Relaxed crystal structures

Zr6Sb2N (C2/m), relaxed in PBEsol:
{"group": "C2/m", "cell": {"a": 11.129, "b": 3.57, "c": 8.955, "beta": 90.93}, "sites": [["Zr", "4i", 0.0457, 0, 0.7541], ["Zr", "4i", 0.3681, 0, 0.5433], ["Zr", "4i", 0.3736, 0, 0.9645], ["Sb", "4i", 0.2437, 0, 0.2495], ["N", "2a", 0, 0, 0]]}
